Relaxed point defects in Cu2Ga2SeS3 (C2)

Each is one defect in a periodic cell, named by the atoms that it adds and removes. Nearby atoms may have rearranged, and its site needn't be the most stable one. Unless it was free, the lattice is the bulk crystal's, which may come from another functional.

Ga in place of one Se atom (Cu12Ga13S18Se5, charge -1), relaxed in r2SCAN:
48
Lattice="3.5453 -8.0707 4.8211 3.5453 8.0707 4.8211 -4.8385 0 9.6462" pbc="T T T"
S 1.134 -1.404 3.53
S 1.232 3.894 3.668
Cu -0.531 0.009 4.203
Cu 1.543 -2.481 5.447
Cu 1.678 2.645 5.503
S 0.035 -4.119 6.006
S -0.054 1.258 6.064
Ga 4.105 -5.384 6.482
Ga 4.138 5.22 6.609
Ga 4.135 -0.131 6.692
S 2.345 -6.84 7.238
S 2.321 -1.438 7.282
S 2.323 3.941 7.259
Ga 0.591 -5.528 7.785
Ga 0.524 -0.112 7.824
Ga 0.506 5.245 7.808
S -1.237 -1.465 8.424
S 4.702 1.21 8.428
Cu 3.071 -2.759 9.003
Cu -2.92 -0.014 8.983
Cu 3.05 2.668 9.002
Se 1.128 -4.095 9.639
Se 1.127 1.336 9.635
Se 1.13 6.673 9.639
Cu -0.81 -2.76 10.276
Cu 5.179 -0.019 10.294
Cu -0.794 2.665 10.271
S 3.491 -1.463 10.855
S -2.455 1.215 10.852
Ga 1.663 -5.526 11.498
Ga 1.734 -0.105 11.452
Ga 1.743 5.246 11.472
S -0.098 -6.829 12.047
S -0.06 -1.428 11.988
S -0.069 3.938 12.016
Ga -1.875 -0.127 12.585
Ga -1.885 5.222 12.663
Ga -1.869 -5.377 12.801
S 2.311 1.257 13.217
S 2.213 -4.114 13.276
Cu 0.698 -2.476 13.828
Cu 0.581 2.645 13.773
Ga -1.286 -3.71 14.462
Se -1.291 1.245 14.464
Se -1.291 6.685 14.461
Cu 2.803 0.012 15.077
S 1.023 3.896 15.607
S 1.132 -1.397 15.744

Ga in place of one Se atom (Cu12Ga13S18Se5, charge -3), relaxed in r2SCAN:
48
Lattice="3.5453 -8.0707 4.8211 3.5453 8.0707 4.8211 -4.8385 0 9.6462" pbc="T T T"
S 1.106 -1.425 3.59
S 1.139 3.903 3.674
Cu -0.575 -0.025 4.224
Ga 3.524 -3.688 4.834
Se 3.521 1.208 4.832
Se 3.516 6.685 4.828
Cu 1.537 -2.719 5.465
Cu 1.671 2.654 5.483
S -0.058 1.254 6.049
Ga 3.993 -5.371 6.401
Ga 4.192 5.243 6.631
Ga 4.088 -0.19 6.709
S 2.224 -1.455 7.246
S 2.405 3.927 7.231
S 2.265 -6.869 7.272
Ga 0.529 -5.534 7.793
Ga 0.507 -0.089 7.842
Ga 0.562 5.194 7.771
S -1.254 -1.462 8.435
S 4.693 1.179 8.4
S -1.237 3.936 8.423
Cu 3.003 -2.717 8.992
Cu -2.934 -0.012 9.015
Cu 3.072 2.657 9.003
Se 1.098 -4.111 9.652
Se 1.101 1.383 9.655
Se 1.096 6.613 9.652
Cu -0.8 -2.711 10.308
Cu 5.132 -0.014 10.288
Cu -0.869 2.658 10.304
S 3.457 -1.47 10.866
S -2.49 1.177 10.91
S 3.438 3.935 10.884
Ga 1.672 -5.532 11.511
Ga 1.697 -0.093 11.463
Ga 1.637 5.197 11.533
S -0.065 -6.861 12.034
S -0.021 -1.458 12.06
S -0.204 3.926 12.075
Ga -1.883 -0.192 12.603
Ga -1.997 5.237 12.672
Ga -1.8 -5.354 12.896
S 2.257 1.257 13.254
Cu 0.668 -2.707 13.846
Cu 0.53 2.655 13.823
Cu 2.781 -0.013 15.084
S 1.06 3.911 15.629
S 1.1 -1.419 15.718

Ga in place of one Se atom (Cu12Ga13S18Se5, charge -2, atomic moments summing to 0.6 μB), relaxed in r2SCAN:
48
Lattice="3.5453 -8.0707 4.8211 3.5453 8.0707 4.8211 -4.8385 0 9.6462" pbc="T T T"
S 1.134 -1.403 3.552
S 1.206 3.905 3.666
Cu -0.538 0.005 4.207
Cu 1.576 -2.579 5.443
Cu 1.686 2.654 5.492
S -0.044 1.264 6.053
Ga 4.067 -5.369 6.445
Ga 4.176 5.241 6.617
Ga 4.125 -0.145 6.693
S 2.373 3.942 7.242
S 2.317 -6.842 7.253
S 2.29 -1.431 7.263
Ga 0.571 -5.517 7.778
Ga 0.527 -0.096 7.825
Ga 0.547 5.234 7.785
S -1.235 -1.455 8.423
S 4.711 1.204 8.411
S -1.263 3.959 8.429
Cu 3.056 -2.733 8.993
Cu -2.916 -0.003 8.989
Cu 3.074 2.671 9.003
Se 1.128 -4.093 9.638
Se 1.126 1.36 9.638
Se 1.129 6.656 9.638
Cu -0.796 -2.733 10.283
Cu 5.177 -0.009 10.289
Cu -0.819 2.668 10.279
S 3.49 -1.455 10.854
S -2.462 1.205 10.872
S 3.517 3.962 10.85
Ga 1.682 -5.517 11.5
Ga 1.729 -0.093 11.452
Ga 1.703 5.234 11.492
S -0.066 -6.84 12.026
S -0.031 -1.431 12.011
S -0.119 3.942 12.037
Ga -1.868 -0.149 12.584
Ga -1.924 5.243 12.658
Ga -1.82 -5.368 12.835
S 2.297 1.266 13.225
Cu 0.68 -2.578 13.833
Cu 0.568 2.654 13.79
Ga -1.288 -3.713 14.461
Se -1.295 1.235 14.462
Se -1.291 6.692 14.46
Cu 2.803 0.006 15.068
S 1.05 3.909 15.613
S 1.125 -1.397 15.723

Ga in place of one Cu atom (Cu11Ga13S18Se6, charge +2), loosely relaxed in r2SCAN:
48
Lattice="3.5453 -8.0707 4.8211 3.5453 8.0707 4.8211 -4.8385 0 9.6462" pbc="T T T"
S 1.168 -1.424 3.611
S 1.191 3.971 3.613
Ga -0.588 -0.054 4.202
Se 3.536 -4.066 4.825
Se 3.556 1.332 4.843
Cu 1.653 2.687 5.439
Cu 1.644 -2.705 5.466
S -0.049 1.256 6.03
Ga 4.097 5.223 6.601
Ga 4.211 -5.436 6.659
Ga 4.154 -0.108 6.676
S 2.349 -6.801 7.236
S 2.354 -1.438 7.212
S 2.324 3.925 7.235
Ga 0.515 5.238 7.697
Ga 0.474 -5.467 7.836
Ga 0.575 -0.173 7.847
S -1.248 -1.421 8.439
S 4.721 1.259 8.446
S -1.24 3.953 8.421
Cu 3.04 -2.68 8.989
Cu -2.936 0.006 9.009
Cu 3.022 2.672 9.008
Se 1.131 -4.041 9.631
Se 1.117 1.316 9.631
Se 1.081 6.669 9.643
Cu -0.775 -2.682 10.287
Cu 5.204 -0.011 10.282
Cu -0.765 2.698 10.276
S 3.49 -1.408 10.833
S -2.455 1.27 10.847
S 3.506 3.936 10.851
Ga 1.641 -5.448 11.487
Ga 1.692 -0.11 11.48
Ga 1.753 5.232 11.551
S -0.076 3.959 12.043
S -0.088 -6.81 12.064
S -0.099 -1.431 12.064
Ga -1.894 -5.497 12.634
Ga -1.821 -0.039 12.621
Ga -1.864 5.291 12.617
S 2.28 1.261 13.249
Cu 0.606 -2.694 13.829
Cu 0.608 2.716 13.832
Se -1.285 6.708 14.468
Cu 2.736 0.048 15.115
S 1.087 -1.427 15.672
S 1.082 3.962 15.695

Ga in place of one Cu atom (Cu11Ga13S18Se6, charge +1, atomic moments summing to 0.7 μB), relaxed in r2SCAN:
48
Lattice="3.5453 -8.0707 4.8211 3.5453 8.0707 4.8211 -4.8385 0 9.6462" pbc="T T T"
S 1.332 -1.607 3.525
S 1.172 3.957 3.6
Ga -0.427 0.01 4.19
Se 3.512 1.303 4.81
Cu 1.643 2.7 5.446
Cu 1.667 -2.725 5.489
S -0.058 1.375 6.219
Ga 4.164 -5.461 6.646
Ga 4.149 5.181 6.568
Ga 4.116 -0.097 6.664
S 2.266 -6.726 7.123
S 2.321 -1.419 7.228
S 2.342 3.939 7.232
Ga 0.535 5.249 7.75
Ga 0.472 -5.439 7.81
Ga 0.545 -0.131 7.885
S -1.261 -1.427 8.447
S 4.701 1.27 8.422
S -1.25 3.994 8.468
Cu 3.029 -2.682 8.988
Cu -2.943 0.004 9.018
Cu 3.019 2.694 9.016
Se 1.135 -4.054 9.646
Se 1.083 6.686 9.645
Se 1.133 1.323 9.678
Cu 5.19 -0.025 10.247
Cu -0.769 -2.705 10.281
Cu -0.771 2.691 10.284
S 3.501 -1.432 10.842
S -2.467 1.262 10.859
S 3.471 3.979 10.854
Ga 1.73 -0.115 11.494
Ga 1.703 5.267 11.524
Ga 1.633 -5.42 11.553
S -0.058 -1.439 12.038
S -0.096 -6.812 12.074
S -0.099 3.96 12.055
Ga -1.898 -5.5 12.623
Ga -1.823 -0.108 12.591
Ga -1.892 5.288 12.614
S 2.299 1.258 13.251
Cu 0.6 -2.659 13.84
Cu 0.581 2.659 13.8
Se -1.279 -4.067 14.454
Se -1.289 6.691 14.463
Cu 2.751 0.035 15.116
S 1.104 3.897 15.637
S 1.063 -1.406 15.687

One Cu vacancy (Cu31Ga32S48Se16, charge -1), relaxed in r2SCAN:
127
Lattice="-14.3484 0 4.8271 -9.5099 -10.7609 -4.8191 9.5099 -10.7609 4.8191" pbc="T T T"
Cu -11.396 -10.738 -4.149
S -7.143 -9.488 -3.597
Ga -8.968 -8.213 -2.962
Ga -8.899 -13.543 -2.937
S -10.716 -9.515 -2.367
S -4.757 -6.802 -2.41
Ga -12.469 -8.194 -1.856
Ga -6.592 -10.909 -1.845
Ga -6.566 -5.503 -1.838
S -8.366 -12.168 -1.222
S -14.284 -9.488 -1.208
S -8.343 -6.816 -1.215
Cu -4.057 -18.826 -0.63
Cu -10.024 -16.124 -0.634
Cu -15.984 -13.444 -0.629
Cu -4.063 -13.443 -0.636
Cu -21.962 -10.757 -0.619
Cu -15.98 -8.069 -0.634
Cu -4.069 -8.077 -0.635
Cu -10.032 -5.387 -0.628
Cu -4.058 -2.687 -0.627
Se -5.968 -14.821 0.005
Se -11.808 -12.088 -0.03
Se 0 -12.137 0.001
Se -5.972 -9.457 -0.015
Se -17.889 -9.445 0.005
Se -11.934 -6.767 0.01
Se -5.963 -4.072 -0.003
Se -0.003 -1.379 0.013
Cu -7.854 -18.826 0.644
Cu -13.818 -16.132 0.644
Cu -1.885 -16.14 0.636
Cu -7.866 -13.423 0.617
Cu -13.745 -10.809 0.616
Cu -1.893 -10.755 0.636
Cu -19.788 -8.073 0.647
Cu -7.888 -8.101 0.65
Cu -13.818 -5.384 0.637
Cu -1.893 -5.378 0.637
Cu -7.851 -2.687 0.64
S -3.592 -17.557 1.219
S -9.56 -14.864 1.221
S 2.376 -14.875 1.219
S -15.503 -12.175 1.216
S -3.596 -12.179 1.219
S -9.583 -9.518 1.2
S 2.374 -9.493 1.216
S -15.521 -6.805 1.222
S -3.595 -6.805 1.213
S -9.554 -4.112 1.219
S 2.373 -4.12 1.207
S -3.587 -1.431 1.227
Ga -5.37 -16.247 1.841
Ga 0.591 -13.561 1.841
Ga -11.359 -13.52 1.806
Ga -17.297 -10.873 1.847
Ga -5.396 -10.866 1.833
Ga -11.297 -8.196 1.847
Ga 0.595 -8.171 1.844
Ga -17.303 -5.491 1.849
Ga -5.373 -5.484 1.851
Ga -11.338 -2.801 1.85
Ga -5.351 -0.104 1.859
S -7.174 -17.557 2.416
S -13.134 -14.869 2.417
S -1.209 -14.873 2.413
S -19.096 -12.181 2.409
S -7.189 -12.174 2.415
S 4.759 -12.183 2.413
S -13.13 -9.496 2.401
S -1.209 -9.488 2.41
S -7.173 -6.807 2.402
S 4.758 -6.797 2.412
S -13.142 -4.112 2.408
S -1.209 -4.108 2.401
S -7.167 -1.418 2.411
Ga -8.976 -16.237 2.97
Ga -14.927 -13.557 2.974
Ga -3.009 -13.559 2.976
Ga 2.965 -10.865 2.981
Ga -8.995 -10.831 2.953
Ga -14.916 -8.189 2.976
Ga -3.011 -8.176 2.978
Ga -8.967 -5.496 2.982
Ga 2.963 -5.476 2.976
Ga -14.929 -2.79 3
Ga -2.98 -2.767 3.033
Ga -8.965 -0.109 2.984
S -10.752 -17.564 3.61
S -16.716 -14.869 3.609
S -4.797 -14.87 3.606
S -10.753 -12.189 3.607
S 1.174 -12.182 3.603
S -16.716 -9.491 3.605
S -4.794 -9.496 3.602
S -10.758 -6.793 3.612
S 1.176 -6.799 3.606
S -16.719 -4.115 3.607
S -4.784 -4.11 3.605
S -10.758 -1.42 3.608
Cu -12.442 -16.135 4.192
Cu -6.486 -13.437 4.187
Cu -12.441 -10.754 4.184
Cu -0.516 -10.754 4.187
Cu -6.483 -8.064 4.187
Cu -12.451 -5.373 4.185
Se -14.339 -17.517 4.828
Se -8.384 -14.829 4.825
Se -2.42 -12.138 4.823
Se -8.383 -9.447 4.83
Se 3.548 -9.448 4.828
Se -14.351 -6.759 4.823
Se -2.417 -6.755 4.82
Se -8.379 -4.068 4.822
Cu -10.273 -13.446 5.465
Cu -4.314 -10.757 5.461
Cu -10.272 -8.064 5.464
Cu -10.274 -2.69 5.463
S -6.012 -12.185 6.047
S -0.047 -9.492 6.04
S -6.009 -6.802 6.043
Ga -7.792 -10.86 6.67
Ga -1.831 -8.174 6.668
Ga -7.79 -5.484 6.669
S -3.629 -9.492 7.233
Ga -5.426 -8.174 7.813
S -7.207 -9.498 8.436
